Relaxed point defects in SbAl3I6 (Cm)

Each is one defect in a periodic cell, named by the atoms that it adds and removes. Nearby atoms may have rearranged, and its site needn't be the most stable one. Unless it was free, the lattice is the bulk crystal's, which may come from another functional.

Be in place of one Al atom (Al14BeI30Sb5, charge -1), relaxed in r2SCAN+rVV10:
50
Lattice="-3.937 0 9.7288 -9.2822 -10.5065 -0.0239 9.2822 -10.5065 0.0239" pbc="T T T"
Sb 0.009 -16.835 0
Sb -0.001 -12.62 0.01
Sb -0.001 -8.396 0.009
I 3.39 -14.711 1.417
I -5.909 -12.588 1.395
I 3.375 -10.506 1.428
I -5.91 -8.427 1.398
I 3.39 -6.305 1.416
Al -10.169 -10.508 2.355
Al -0.924 -4.177 2.449
Al -0.925 -16.838 2.451
Al -0.914 -12.614 2.471
Al -0.915 -8.4 2.47
I -2.586 -18.909 2.838
I -2.59 -14.708 2.798
I -2.6 -10.507 2.784
I -2.591 -6.305 2.797
I -2.587 -2.106 2.839
I 0.781 -16.787 4.228
I 0.795 -12.586 4.237
I -8.505 -10.507 4.177
I 0.793 -8.42 4.237
I 0.783 -4.225 4.225
I -5.109 -16.802 5.522
I -5.134 -12.614 5.52
I -5.138 -8.413 5.518
I -5.112 -4.216 5.521
I 4.186 -10.511 5.711
I -1.502 -14.697 7.027
I -1.525 -10.507 7.025
I -1.502 -6.317 7.027
I -1.448 -18.896 7.062
I -1.455 -2.113 7.054
Al -5.817 -16.919 7.896
Al -5.818 -12.637 7.9
Be 3.467 -10.507 7.874
Al -5.819 -8.382 7.899
Al -5.821 -4.102 7.896
I -7.424 -14.743 8.327
I -7.434 -10.509 8.328
I 1.916 -8.483 8.349
I -7.425 -6.277 8.332
I 1.917 -12.534 8.351
Al -2.387 -18.995 9.394
Al -2.346 -14.732 9.385
Al -2.349 -10.508 9.388
Al -2.347 -6.284 9.384
Al -2.386 -2.023 9.39
Sb 5.199 -10.51 9.627
Sb -3.929 -4.181 9.726

Be in place of one Al atom (Al14BeI30Sb5, charge +1), loosely relaxed in r2SCAN+rVV10:
50
Lattice="-3.937 0 9.7288 -9.2822 -10.5065 -0.0239 9.2822 -10.5065 0.0239" pbc="T T T"
Sb 0.058 -16.615 0.002
Sb -0.059 -12.233 0.021
Sb -0.06 -8.757 0.023
Sb 0.054 -4.356 0.005
I 3.381 -14.511 1.429
I -5.878 -12.68 1.415
I 3.272 -10.492 1.36
I -5.872 -8.305 1.405
I 3.357 -6.479 1.452
Al -10.138 -10.482 2.407
Al -0.879 -16.72 2.469
Al -0.979 -12.483 2.521
Al -0.98 -8.496 2.521
Al -0.888 -4.258 2.471
I -2.516 -2.109 2.744
I -2.519 -18.859 2.751
I -2.585 -14.638 2.769
I -2.593 -6.345 2.761
I -2.727 -10.493 2.932
I 0.775 -12.557 4.237
I -8.482 -10.49 4.217
I 0.799 -16.715 4.261
I 0.759 -8.44 4.256
I 0.779 -4.27 4.275
I -5.083 -16.767 5.499
I -5.18 -12.602 5.512
I 4.219 -10.484 5.486
I -5.173 -8.402 5.514
I -5.076 -4.224 5.492
I -1.501 -18.773 7.01
I -1.54 -14.467 7.025
I -1.542 -6.552 7.037
I -1.509 -2.207 7.009
I -1.668 -10.517 7.126
Al -5.751 -16.736 7.876
Al -5.889 -12.498 7.873
Al 3.594 -10.485 7.877
Al -5.885 -8.492 7.874
Al -5.748 -4.247 7.869
I -7.611 -10.494 8.275
I -7.413 -14.668 8.363
I 1.965 -12.596 8.352
I 1.957 -8.379 8.368
I -7.408 -6.319 8.355
Be -2.118 -10.482 9.348
Al -2.305 -18.796 9.378
Al -2.33 -14.431 9.393
Al -2.339 -6.542 9.401
Al -2.304 -2.18 9.382
Sb -13.109 -10.489 9.688

Be in place of one Al atom (Al14BeI30Sb5, atomic moments summing to 0.6 μB), relaxed in r2SCAN+rVV10:
50
Lattice="-3.937 0 9.7288 -9.2822 -10.5065 -0.0239 9.2822 -10.5065 0.0239" pbc="T T T"
Sb 0.033 -12.65 0.008
Sb 0.041 -8.359 0
Sb -0.025 -4.11 0.042
Sb -0.04 -16.894 0.054
Sb 9.1 -10.504 0.271
I 3.391 -14.766 1.436
I -5.876 -12.559 1.363
I 3.398 -10.509 1.427
I -5.891 -8.437 1.401
I 3.399 -6.245 1.422
Al -0.984 -16.95 2.527
Al -0.905 -12.647 2.468
Al -0.893 -8.359 2.462
Al -0.96 -4.056 2.516
Be -10.319 -10.505 2.553
I -2.622 -18.986 2.807
I -2.58 -14.737 2.797
I -2.546 -10.498 2.77
I -2.56 -6.265 2.799
I -2.61 -2.03 2.802
I -8.655 -10.505 4.095
I 0.793 -12.637 4.245
I 0.803 -8.382 4.241
I 0.794 -4.158 4.243
I 0.76 -16.857 4.263
I -5.116 -16.825 5.535
I -5.088 -12.618 5.496
I -5.09 -8.399 5.492
I -5.124 -4.196 5.527
I 4.136 -10.511 5.58
I -1.513 -14.841 7.045
I -1.506 -10.511 7.028
I -1.503 -6.18 7.028
I -1.572 -2 7.039
I -1.572 -19.024 7.069
Al -5.83 -16.851 7.901
Al -5.759 -12.627 7.872
Al -5.756 -8.389 7.869
Al -5.824 -4.165 7.898
Al 3.478 -10.508 7.965
I -7.415 -14.702 8.337
I -7.37 -10.505 8.314
I 1.799 -8.404 8.349
I -7.409 -6.313 8.345
I 1.805 -12.614 8.356
Al -2.379 -19.03 9.438
Al -2.339 -14.796 9.408
Al -2.331 -10.508 9.394
Al -2.33 -6.213 9.392
Al -2.376 -1.963 9.412
